Relaxed structures: amorphous SiO2/HfO2 with an oxide layer of 50% Po and 50% Y

Each slab has the added oxide between SiO2 below and HfO2 above. Learned potentials melted, quenched and relaxed it. DFT then relaxed only its middle, for up to 12 steps.

A slab (Hf24O110Po4Si24Y4), relaxed in r2SCAN:
166
Lattice="10.5 0 0 0 10.5 0 0 0 30" pbc="T T F"
O 1.498 8.148 5.457
O 4.139 8.991 5.587
O 9.318 9.075 5.559
O 6.758 9.815 5.827
O 3.448 6.298 5.877
Si 2.994 7.885 6.06
Si 0.307 8.926 6.248
O 0.81 10.486 6.351
Si 5.265 9.789 6.513
Si 8.231 9.89 6.485
O 5.073 0.924 6.687
O 8.931 0.849 6.877
O 4.364 3.748 6.918
O 0.397 2.699 7.129
Si 3.603 5.219 7.138
Si 0.012 1.104 7.24
Si 4.455 2.186 7.524
O 2.082 4.79 7.568
O 2.952 1.601 7.723
O 2.825 8.132 7.668
O 10.45 8.149 7.667
O 5.263 8.869 7.89
O 8.076 9.159 7.918
Si 1.056 3.74 8.238
O 4.382 6.175 8.246
O 8.307 6.559 8.338
Si 4.171 7.804 8.526
Si 9.045 8.014 8.496
O 0.596 0.721 8.738
O 5.297 2.321 8.923
O 6.665 4.502 9.039
O 10.365 4.466 9.045
Si 2.056 1.378 9.056
O 1.79 2.919 9.453
Si 7.49 5.789 9.54
O 7.773 2.112 9.68
Si 6.474 3.055 9.732
O 4.185 8.018 10.126
O 9.225 8.313 10.089
O 2.837 0.519 10.159
O 6.394 6.695 10.293
Si 10.202 5.026 10.558
O 8.581 5.325 10.675
O 0.439 6.498 10.79
Po 8.85 1.084 11.148
Si 4.99 6.976 11.12
O 5.979 3.334 11.263
O 3.983 5.725 11.339
Si 10.146 7.819 11.338
Si 3.503 0.6 11.631
O 0.276 4.002 11.616
O 4.935 10.358 11.742
O 0.523 9.099 11.759
O 3.708 2.183 12.011
O 7.536 10.306 12.037
O 8.316 2.476 12.384
Si 5.132 2.781 12.533
O 5.565 7.315 12.594
O 0.116 1.064 12.657
O 9.341 7.365 12.689
O 2.538 10.411 12.698
Si 6.144 0.055 12.841
Si 0.944 10.19 12.914
Po 2.753 5.119 13.004
O 5.9 1.606 13.346
Y 6.579 5.546 13.357
Y 9.979 3.263 13.471
O 4.891 4.091 13.461
O 8.665 5.124 13.79
O 0.687 5.573 13.793
Si 9.765 6.319 13.897
O 2.942 6.829 14.002
O 6.125 9.578 14.112
O 0.782 9.658 14.407
O 2.632 4.354 15.051
Po 4.647 8.316 15.079
O 9.867 7.09 15.309
O 0.269 3.219 15.435
O 6.474 6.176 15.397
O 2.477 1.684 15.494
Po 8.057 8.511 15.716
O 8.254 0.021 15.766
Si 1.801 3.144 15.801
O 3.742 9.957 15.763
Y 1.719 6.423 15.948
Hf 1.641 10.32 16.108
O 3.942 6.626 16.587
O 6.061 8.623 16.637
O 1.656 8.425 16.811
O 0.012 0.57 16.881
Si 8.935 0.794 17.058
O 8.523 2.352 17.07
Hf 5.617 5.664 17.136
Y 4.059 1.681 17.153
O 2.187 3.396 17.348
O 5.186 3.729 17.422
O 8.7 8.08 17.537
O 2.498 0.29 18.135
O 8.373 0.021 18.398
O 5.392 0.484 18.519
O 0.053 4.629 18.644
O 7.278 4.781 18.552
Hf 8.877 3.483 18.665
Hf 5.531 8.893 18.681
O 5.981 6.836 18.756
Hf 1.907 8.715 18.845
Si 8.829 8.831 19.044
O 1.363 6.889 19.14
O 3.78 8.415 19.144
O 3.71 2.58 19.204
O 10.422 9.325 19.174
O 10.33 2.164 19.344
Hf 1.652 3.227 19.328
Hf 5.678 3.288 19.481
O 7.506 2.365 19.661
O 7.27 8.895 19.7
O 9.02 7.277 19.905
Hf 7.25 6.069 20.239
Hf 7.014 0.509 20.332
Hf 3.706 0.768 20.328
Hf 0.134 5.896 20.255
Hf 0.262 0.502 20.391
O 1.904 1.762 20.68
O 1.676 4.592 20.744
O 5.659 4.78 20.714
O 8.822 4.751 20.684
O 1.961 9.792 20.715
O 5.397 1.839 20.848
O 5.289 9.834 20.78
O 8.9 10.309 20.899
O 0.146 0.639 22.443
O 3.631 0.631 22.438
O 7.151 0.633 22.443
O 0.147 5.888 22.438
O 3.647 5.884 22.441
O 7.129 5.887 22.443
O 0.141 3.365 22.64
O 3.64 3.355 22.624
O 7.135 3.361 22.63
O 0.146 8.611 22.63
O 3.644 8.607 22.632
O 7.147 8.611 22.64
Hf 1.894 4.478 22.922
Hf 5.386 4.48 22.925
Hf 8.888 4.476 22.923
Hf 1.895 9.729 22.924
Hf 5.394 9.722 22.922
Hf 8.897 9.73 22.929
Hf 0.142 1.892 24.027
Hf 3.638 1.891 24.019
Hf 7.138 1.894 24.021
Hf 0.146 7.144 24.021
Hf 3.643 7.14 24.025
Hf 7.142 7.14 24.027
O 1.89 0.6 24.399
O 5.388 0.6 24.385
O 8.896 0.602 24.401
O 1.895 3.043 24.45
O 5.385 3.041 24.45
O 8.884 3.041 24.449
O 5.388 5.848 24.404
O 1.895 5.851 24.393
O 8.891 5.851 24.389
O 1.893 8.293 24.451
O 5.392 8.29 24.452
O 8.898 8.29 24.453

A slab (Hf24O110Po4Si24Y4), relaxed in r2SCAN:
166
Lattice="10.5 0 0 0 10.5 0 0 0 30" pbc="T T F"
O 9.98 6.447 5.436
O 8.835 9.25 5.457
O 1.002 4.284 5.783
O 8.344 1.584 5.864
Si 9.176 7.733 6.075
O 4.013 0.08 6.238
O 3.7 4.014 6.2
O 8.813 4.104 6.178
O 5.351 8.254 6.231
O 2.123 1.965 6.303
Si 10.143 5.045 6.277
O 7.734 7.048 6.267
Si 8.335 0.041 6.386
O 6.27 3.27 6.448
Si 2.203 3.553 6.608
Si 7.845 2.907 6.699
O 1.362 9.98 6.662
O 6.756 10.362 6.725
O 5.545 5.747 6.818
Si 2.582 0.539 6.891
Si 6.294 7.138 6.948
Si 5.262 9.753 6.854
Si 5.084 4.227 7.016
O 10.095 8.07 7.372
O 9.394 0.018 7.641
Si 0.196 9.522 7.727
O 10.331 5.324 7.879
O 1.98 3.914 8.196
O 7.871 2.614 8.314
O 4.989 9.603 8.441
O 2.798 0.661 8.49
O 6.611 7.559 8.495
O 4.756 4.007 8.586
Si 0.583 4.335 8.926
O 10.26 2.956 9.099
O 0.914 9.46 9.176
Si 6.094 8.83 9.376
Si 8.766 2.799 9.593
O 7.27 9.85 9.806
Si 2.06 10.463 9.81
Si 4.41 4.67 10.002
O 8.252 4.215 10.2
O 3.19 5.74 10.196
O 5.724 5.558 10.32
O 0.801 4.973 10.411
O 8.677 1.499 10.524
O 1.312 1.183 10.618
O 6.133 1.532 10.739
O 5.611 8.185 10.802
Si 7.425 0.539 10.895
O 2.869 9.643 10.93
O 4.34 3.463 11.092
Si 1.915 5.831 11.244
Si 5.932 6.729 11.402
Si 7.815 4.734 11.635
Si 5.516 2.594 11.794
O 7.502 6.357 11.783
O 1.154 7.141 11.837
Si 0.638 1.048 12.08
O 6.717 3.683 12.257
O 10.282 10.171 12.273
O 7.649 0.041 12.405
O 10.338 2.429 12.388
O 9.128 4.659 12.591
O 2.623 5.263 12.643
O 5.032 6.487 12.698
Y 2.188 9.075 12.871
O 5.042 1.748 13.063
O 1.762 0.845 13.277
Y 9.755 6.707 13.276
Si 3.761 5.973 13.588
Po 8.986 2.88 13.823
Hf 8.931 9.871 13.858
O 3.226 7.371 14.248
O 8.253 7.96 14.173
O 0.331 8.587 14.233
O 4.314 4.795 14.558
O 3.667 9.971 14.612
Hf 5.324 0.67 14.72
O 9.703 1.013 14.858
O 0.177 3.426 14.947
O 7.106 10.33 14.916
O 8.513 4.748 15.084
O 0.19 6.156 15.243
Y 1.362 1.385 15.322
O 5.423 2.472 15.598
Si 4.297 3.609 15.671
Si 10.006 4.743 15.721
O 2.8 3.003 15.84
Hf 3.665 8.524 16.149
Hf 0.444 8.094 16.194
Y 7.099 8.276 16.161
O 9.253 9.283 16.323
O 5.137 7.3 16.575
O 1.621 9.838 16.615
O 5.188 10.075 16.606
O 2.202 7.221 16.669
O 4.385 4.476 17.085
O 10.156 4.575 17.301
Po 2.32 5.057 17.371
O 7.381 6.67 17.627
Po 8.905 0.329 17.692
O 0.513 1.581 17.904
O 10.336 7.191 18.017
O 6.689 1.648 18.149
O 7.382 9.504 18.15
O 3.571 9.039 18.284
O 3.594 1.259 18.357
Hf 5.617 5.81 18.363
Hf 1.874 0.089 18.592
O 7.233 4.471 18.642
Hf 8.902 5.722 18.608
O 3.49 6.11 18.617
Po 5.471 10.49 18.57
O 10.188 9.859 18.945
O 1.984 3.831 19.042
Hf 0.082 2.672 19.701
O 5.065 4.041 19.67
Hf 3.597 2.737 19.818
Hf 6.919 2.852 19.759
Hf 3.333 7.717 19.817
O 9.556 4.288 19.868
Hf 0.074 8.059 19.866
O 8.762 1.685 20.015
O 5.267 6.958 20.018
O 1.841 9.232 20.049
O 8.961 6.889 20.244
O 1.801 1.518 20.27
O 5.312 1.544 20.322
O 1.626 6.731 20.276
O 0.034 2.71 21.907
O 3.533 2.708 21.91
O 7.037 2.713 21.913
O 0.039 7.959 21.919
O 3.548 7.962 21.918
O 7.043 7.964 21.923
O 0.039 0.185 22.101
O 3.539 0.186 22.108
O 7.039 0.189 22.114
O 0.039 5.438 22.106
O 3.539 5.439 22.105
O 7.039 5.439 22.112
Hf 1.788 1.304 22.392
Hf 5.288 1.304 22.399
Hf 8.79 1.304 22.395
Hf 1.79 6.554 22.4
Hf 5.291 6.556 22.404
Hf 8.791 6.558 22.405
Hf 0.037 3.968 23.49
Hf 3.535 3.968 23.492
Hf 7.037 3.969 23.497
Hf 0.041 9.222 23.497
Hf 3.54 9.22 23.499
Hf 7.041 9.222 23.504
O 1.786 2.679 23.86
O 5.286 2.679 23.866
O 8.788 2.68 23.864
O 1.788 5.118 23.921
O 5.285 5.118 23.927
O 8.79 5.119 23.925
O 1.793 7.93 23.869
O 5.291 7.932 23.874
O 8.791 7.931 23.877
O 1.787 10.372 23.923
O 5.287 10.371 23.928
O 8.794 10.373 23.925

A slab (Hf24O110Po4Si24Y4), relaxed in r2SCAN:
166
Lattice="10.5 0 0 0 10.5 0 0 0 30" pbc="T T F"
O 6.786 10.088 5.497
O 1.712 0.873 5.626
O 9.535 0.22 5.703
O 4.285 0.281 5.691
O 4.627 8.132 5.757
O 3.583 2.873 6.049
O 4.343 5.45 6.004
O 7.779 2.079 6.057
O 2.183 6.984 6.072
Si 5.308 9.598 6.108
Si 8.001 0.454 6.235
Si 3.167 1.306 6.258
Si 0.483 0.132 6.437
O 9.868 6.897 6.382
Si 3.774 6.914 6.468
O 8.024 4.979 6.648
O 0.832 9.074 6.711
Si 4.42 4.039 6.832
Si 0.841 7.464 6.86
Si 7.532 3.424 6.981
O 5.934 3.531 7.039
Si 8.569 6.41 7.271
O 7.524 7.674 7.513
O 5.565 9.463 7.705
O 7.997 10.326 7.764
O 0.487 0.898 7.884
O 3.092 1.121 7.863
O 3.866 6.94 8.113
O 8.294 2.97 8.332
O 3.903 4.361 8.346
Si 7.041 9.083 8.267
O 1.005 6.893 8.384
Si 1.804 0.98 8.829
O 9.058 6.115 8.781
Si 3.947 5.738 9.219
Si 10.329 6.822 9.487
O 2.034 10.125 9.728
O 1.703 2.278 9.822
O 4.608 0.092 9.931
Si 7.911 3.143 9.934
O 9.927 8.328 9.86
O 7.113 8.933 9.863
O 5.269 5.658 10.119
O 2.729 5.591 10.24
O 7.632 4.694 10.413
Si 3.446 9.622 10.425
O 9.595 0.194 10.623
O 6.745 2.255 10.573
O 3.752 8.049 10.57
O 9.317 2.831 10.715
O 0.276 6.118 10.869
Si 6.462 5.479 11.149
Si 9.969 9.217 11.196
Si 1.876 2.6 11.403
Si 1.694 5.601 11.434
Si 7.11 8.574 11.419
Si 9.63 1.501 11.534
Y 5.223 1.088 11.629
O 6.742 7.003 11.658
O 1.492 4.083 11.905
O 0.645 1.716 12.14
O 3.23 2.095 12.061
O 8.613 8.711 12.087
O 3.462 9.957 12.089
O 0.685 9.21 12.178
O 6.072 9.382 12.329
O 6.098 4.764 12.585
O 8.554 1.218 12.731
O 2.299 6.473 12.7
Y 4.237 7.973 12.66
Y 1.832 0.173 13.36
O 5.922 1.66 13.917
Po 7.68 2.588 13.941
O 0.121 7.113 13.975
Si 6.065 5.413 14.13
Si 1.684 7.085 14.143
O 4.781 6.364 14.335
O 2.568 8.465 14.326
O 7.442 6.212 14.443
Y 8.832 7.974 14.419
O 0.101 0.296 14.644
O 3.182 1.069 14.921
O 6.008 4.057 15.073
O 2.037 6.058 15.383
Hf 4.533 2.324 15.478
O 8.355 1.616 15.556
Si 9.595 0.518 15.845
O 8.945 9.523 16.145
O 3.492 3.838 16.334
O 9.278 6.88 16.341
Po 8.501 5.046 16.611
Po 3.616 5.805 16.568
Po 2.765 9.675 16.627
O 5.013 1.305 17.024
O 1.185 8.487 16.99
O 10.349 1.093 17.148
O 4.417 8.497 17.102
O 10.257 4.432 17.302
Hf 9.794 8.349 17.767
O 7.618 5.385 18.322
O 2.454 6.003 18.353
O 7.838 7.869 18.361
O 2.269 0.046 18.484
O 7.053 2.821 18.594
Hf 5.943 8.544 18.561
O 7.172 10.343 18.607
Hf 5.824 1.34 18.864
O 1.457 3.09 18.935
Hf 0.532 1.238 18.981
Hf 0.593 5.036 19.011
O 10.096 6.867 19.148
O 9.992 9.772 19.256
O 5.101 7.088 19.51
O 4.92 9.883 19.596
O 4.191 1.704 19.988
Hf 8.18 6.475 20.007
O 9.424 1.649 20.063
O 4.229 4.622 20.113
O 9.51 4.625 20.14
Hf 8.045 3.239 20.245
Hf 3.402 6.433 20.248
Hf 2.967 3.194 20.339
Hf 3.133 10.194 20.323
Hf 8.308 10.274 20.262
O 2.413 8.344 20.618
O 7.373 8.408 20.723
O 1.75 1.234 20.779
O 6.986 1.364 20.784
O 7.058 4.942 20.82
O 1.766 5.013 20.768
O 3.059 3.138 22.412
O 8.31 3.134 22.408
O 3.059 6.637 22.41
O 8.308 6.633 22.409
O 3.059 10.135 22.411
O 8.308 10.133 22.409
O 0.53 3.134 22.607
O 5.781 3.134 22.606
O 0.531 6.636 22.605
O 5.78 6.634 22.604
O 0.531 10.136 22.606
O 5.78 10.134 22.604
Hf 1.643 1.385 22.895
Hf 6.893 1.384 22.891
Hf 1.644 4.887 22.895
Hf 6.894 4.884 22.891
Hf 1.645 8.386 22.894
Hf 6.893 8.385 22.891
Hf 4.308 3.134 23.996
Hf 9.556 3.134 23.994
Hf 4.307 6.633 23.995
Hf 9.556 6.633 23.994
Hf 4.307 10.133 23.995
Hf 9.557 10.133 23.995
O 0.202 1.383 24.419
O 3.01 1.387 24.369
O 5.452 1.384 24.417
O 8.259 1.387 24.366
O 0.2 4.884 24.417
O 3.01 4.891 24.37
O 5.452 4.883 24.416
O 8.259 4.886 24.367
O 0.202 8.384 24.418
O 3.01 8.387 24.37
O 5.453 8.383 24.414
O 8.259 8.385 24.366

A slab (Hf24O110Po4Si24Y4), relaxed in r2SCAN:
166
Lattice="10.5 0 0 0 10.5 0 0 0 29" pbc="T T F"
O 10.209 9.089 5.11
O 7.659 10.104 5.101
O 9.969 1.146 5.198
O 5.818 1.536 5.215
O 5.078 9.391 5.175
O 4.571 6.675 5.292
O 2.568 8.235 5.311
O 1.618 2.688 5.461
Si 9.177 10.267 5.631
Si 6.171 0 5.676
O 4.926 4.071 5.662
O 2.42 5.132 5.702
O 7.561 3.459 5.85
Si 4.148 8.184 5.765
Si 1.2 8.951 5.825
O 1.77 10.483 5.837
Si 0.911 1.338 5.967
Si 6.017 2.934 6.055
Si 4.015 5.354 6.08
Si 1.333 4.062 6.295
O 10.188 4.301 6.302
Si 8.727 3.839 6.939
O 0.701 8.116 7.129
O 6.209 0.022 7.306
O 9.097 10.41 7.271
O 4.386 8.223 7.388
O 0.667 1.459 7.566
O 5.759 2.565 7.625
O 4.184 5.686 7.689
O 1.819 3.884 7.817
O 8.077 5.046 7.8
O 8.884 2.545 7.913
Si 9.695 1.157 8.157
Si 5.887 1.155 8.416
Si 4.749 7.035 8.448
O 6.361 6.863 8.658
Si 0.97 7.788 8.664
O 1.457 6.261 8.799
Si 1.332 4.678 9.124
Si 7.285 5.604 9.083
O 4.497 1.02 9.293
O 2.14 8.727 9.292
O 10.085 8.198 9.416
O 7.11 0.927 9.504
O 10.259 4.43 9.466
O 9.703 0.637 9.688
O 6.313 4.481 9.713
O 4.063 7.103 9.894
Po 8.452 9.403 9.874
O 8.378 6.122 10.173
O 2.127 4.098 10.369
Si 3.138 8.3 10.497
Si 4.053 0.566 10.799
Si 9.637 5.243 10.766
O 4.198 9.442 10.866
O 2.509 0.893 11.181
Si 5.829 4.412 11.273
O 0.271 6.249 11.307
Y 8.84 2.12 11.393
O 4.34 3.851 11.495
O 6.708 3.146 11.831
Si 2.785 4.026 11.843
O 9.191 4.166 11.824
O 2.296 7.862 11.795
O 8.634 9.479 11.809
O 5.045 1.058 11.973
O 6.062 5.82 11.958
O 0.075 1.312 12.384
Si 1.435 6.612 12.377
Si 1.682 1.304 12.579
O 2.497 5.42 12.588
Si 6.079 1.978 12.823
O 2.217 2.853 12.775
O 7.52 1.211 12.923
Po 7.129 6.984 13.446
O 0.713 6.978 13.745
O 2.097 0.355 13.849
Hf 8.373 10.172 13.989
O 5.458 2.49 14.174
O 6.863 8.976 14.164
O 5.466 6.734 14.446
O 8.392 6.194 14.94
O 9.832 9.121 14.901
Po 3.685 9.731 14.941
O 0.218 4.602 15.475
Po 10.305 6.65 15.547
O 8.137 0.761 15.626
O 0.359 1.771 15.716
O 1.948 8.949 15.695
O 3.977 0.758 16.124
O 3.439 4.922 16.11
Hf 0.475 10.299 16.077
Y 4.802 2.941 16.156
Si 10.49 3.223 16.323
Hf 4.933 6.302 16.31
O 6.117 4.738 16.354
O 4.178 8.278 16.538
O 8.977 3.163 16.913
Hf 8.057 1.248 17.533
O 1 3.41 17.637
O 9.104 6.78 17.613
O 9.517 9.93 17.57
O 1.467 6.687 17.655
O 6.488 2.55 17.764
Y 7.741 4.871 17.788
O 6.487 6.97 17.796
Hf 2.542 4.816 17.944
O 1.528 10.034 17.897
O 6.849 10.091 17.959
Hf 2.69 8.323 18.055
O 3.982 3.541 18.331
Hf 8.088 8.451 18.269
O 3.905 6.313 18.362
O 9.498 1.458 19.036
O 4.28 8.605 19.334
O 4.309 1.173 19.439
O 9.367 4.591 19.398
Y 0.034 6.561 19.439
Hf 0.225 10.196 19.448
Hf 5.427 2.814 19.512
Hf 5.449 6.802 19.53
Hf 5.53 10.21 19.546
Hf 0.159 3.066 19.554
O 6.349 4.882 19.728
O 9.411 8.533 19.71
O 1.597 4.752 19.874
O 1.57 8.374 19.886
O 6.832 1.324 20.042
O 1.325 1.354 20.044
O 6.81 8.321 19.976
O 0.336 3.091 21.621
O 5.586 3.093 21.625
O 0.341 6.594 21.623
O 5.59 6.592 21.624
O 0.339 10.096 21.624
O 5.589 10.095 21.625
O 2.864 3.093 21.823
O 8.115 3.092 21.82
O 2.868 6.591 21.821
O 8.117 6.592 21.818
O 2.867 10.093 21.821
O 8.116 10.093 21.828
Hf 1.754 1.341 22.106
Hf 7.004 1.342 22.11
Hf 1.754 4.842 22.108
Hf 7.003 4.842 22.107
Hf 1.756 8.342 22.107
Hf 7.005 8.342 22.109
Hf 4.339 3.092 23.212
Hf 9.591 3.091 23.208
Hf 4.342 6.591 23.211
Hf 9.59 6.591 23.209
Hf 4.341 10.092 23.21
Hf 9.593 10.091 23.212
O 0.389 1.343 23.581
O 3.196 1.343 23.634
O 5.637 1.344 23.583
O 8.447 1.344 23.636
O 0.386 4.842 23.578
O 3.195 4.843 23.636
O 5.637 4.841 23.581
O 8.445 4.842 23.631
O 0.388 8.344 23.579
O 3.197 8.343 23.633
O 5.638 8.34 23.581
O 8.447 8.339 23.635

A slab (Hf24O110Po4Si24Y4), relaxed in r2SCAN:
166
Lattice="10.5 0 0 0 10.5 0 0 0 30" pbc="T T F"
O 7.376 3.233 5.241
O 6.539 0.26 5.649
Si 7.037 1.801 6.026
O 9.09 5.178 6.141
O 6.461 5.6 6.195
Si 7.638 4.477 6.282
O 8.537 1.467 6.554
O 10.352 9.984 6.611
O 4.227 7.091 6.655
O 6.605 8.215 6.714
O 0.634 2.072 6.834
O 5.668 2.308 6.766
O 10.481 7.232 6.869
Si 6.073 9.755 6.866
Si 5.798 6.813 7.024
O 4.453 9.65 7.003
Si 9.944 0.983 7.141
O 2.06 8.692 7.136
O 3.15 3.108 7.231
O 0.946 4.693 7.243
Si 10.15 5.696 7.267
Si 0.469 8.68 7.387
Si 3.575 8.362 7.473
Si 1.544 3.213 7.572
O 7.687 3.846 7.78
Si 4.573 2.698 7.892
O 6.627 10.364 8.282
O 5.784 6.479 8.632
O 9.738 0.863 8.741
O 4.537 1.378 8.848
O 5.279 3.87 8.807
O 9.519 5.755 8.76
O 0.088 8.867 8.969
O 3.736 7.984 9.062
O 1.504 2.949 9.16
Si 6.876 3.673 9.165
Si 5.978 0.838 9.413
O 6.998 2.116 9.621
Si 4.687 6.854 9.755
Si 10.334 10.274 9.761
O 7.31 4.886 10.101
Si 8.686 5.735 10.149
O 3.729 5.638 10.25
O 1.107 0.558 10.454
Si 1.649 2.116 10.564
O 8.461 7.257 10.628
O 5.836 0.131 10.858
O 9.257 9.865 10.878
O 5.428 7.396 11.073
O 9.438 4.829 11.225
O 3.112 2.121 11.258
O 1.362 5.527 11.339
O 0.663 2.884 11.619
Si 8.708 8.496 11.626
Si 2.936 5.628 11.665
Si 0.309 4.445 11.905
O 7.347 9.024 12.302
Si 6.085 10.041 12.344
O 5.516 2.989 12.362
Si 3.94 2.873 12.488
O 3.277 6.978 12.486
O 3.243 4.353 12.597
Si 4.814 7.54 12.591
O 9.816 8.217 12.754
O 4.782 9.164 12.831
Po 10.41 0.013 13.504
O 0.119 4.637 13.497
O 6.291 0.509 13.625
O 5.65 6.836 13.72
O 3.705 2.194 13.97
O 1.578 9.606 13.976
O 8.474 2.979 14.143
O 8.342 5.678 14.229
Y 6.356 2.651 14.349
Si 9.23 4.348 14.418
Y 10.168 7.143 14.7
O 0.578 1.311 14.969
O 9.691 9.479 15.106
Po 2.196 2.724 15.492
Y 6.644 6.571 15.54
Po 5.186 10.025 15.508
O 5.879 4.391 15.809
O 10.036 4.547 15.835
O 6.91 9.07 15.832
O 1.252 7.884 16.071
Hf 1.272 9.922 16.119
O 2.837 0.953 16.224
O 8.704 7.264 16.229
O 4.641 8.068 16.316
O 6.111 1.181 16.386
O 3.73 3.235 16.966
Hf 8.605 9.096 16.991
Si 5.065 4.168 17.221
O 1.208 2.529 17.396
O 2.723 9.553 17.525
O 10.261 10.197 17.455
O 8.788 2.255 17.573
Po 2.999 7.534 17.583
Hf 10.072 3.815 17.677
O 4.779 5.628 17.875
O 5.953 3.364 18.311
Hf 2.898 1.373 18.442
Hf 6.645 1.521 18.459
O 0.977 5.149 18.64
O 7.924 10.321 18.606
O 8.794 5.059 18.696
O 8.702 7.941 18.689
O 4.83 0.582 18.898
Hf 9.761 1.102 19.006
O 1.284 7.858 19.102
O 1.273 0.538 19.261
O 4.08 7.971 19.32
Hf 10.13 6.642 19.381
O 10.33 2.938 19.722
O 2.831 2.78 19.759
O 7.847 2.166 19.951
Y 5.007 6.057 20.079
Hf 8.348 4.018 20.428
Hf 1.561 4.133 20.355
O 6.374 7.964 20.409
Hf 8.103 8.991 20.428
Hf 1.139 9.347 20.44
Hf 4.911 9.511 20.387
O 9.841 10.472 20.754
O 6.766 5.126 20.87
O 10.101 5.231 20.926
O 3.005 5.423 20.869
O 9.965 7.972 20.869
O 3.033 10.115 20.894
O 6.626 10.457 20.904
O 1.328 3.989 22.541
O 4.822 3.99 22.54
O 8.325 3.994 22.535
O 1.322 9.24 22.538
O 4.83 9.242 22.536
O 8.321 9.242 22.538
O 1.323 1.265 22.738
O 4.827 1.265 22.732
O 8.325 1.27 22.723
O 1.327 6.515 22.733
O 4.825 6.517 22.73
O 8.324 6.518 22.731
Hf 6.577 0.15 23.02
Hf 3.074 0.153 23.021
Hf 10.072 0.152 23.022
Hf 3.075 5.4 23.026
Hf 6.574 5.402 23.021
Hf 10.074 5.404 23.021
Hf 1.324 2.738 24.125
Hf 4.826 2.735 24.123
Hf 8.324 2.736 24.117
Hf 1.325 7.987 24.121
Hf 4.826 7.986 24.121
Hf 8.324 7.987 24.122
O 3.076 1.587 24.549
O 6.579 1.585 24.546
O 10.07 1.589 24.548
O 3.074 4.028 24.5
O 6.573 4.027 24.491
O 10.073 4.03 24.492
O 3.076 6.839 24.549
O 6.573 6.836 24.548
O 10.074 6.838 24.547
O 3.075 9.28 24.49
O 6.574 9.279 24.497
O 10.069 9.28 24.494
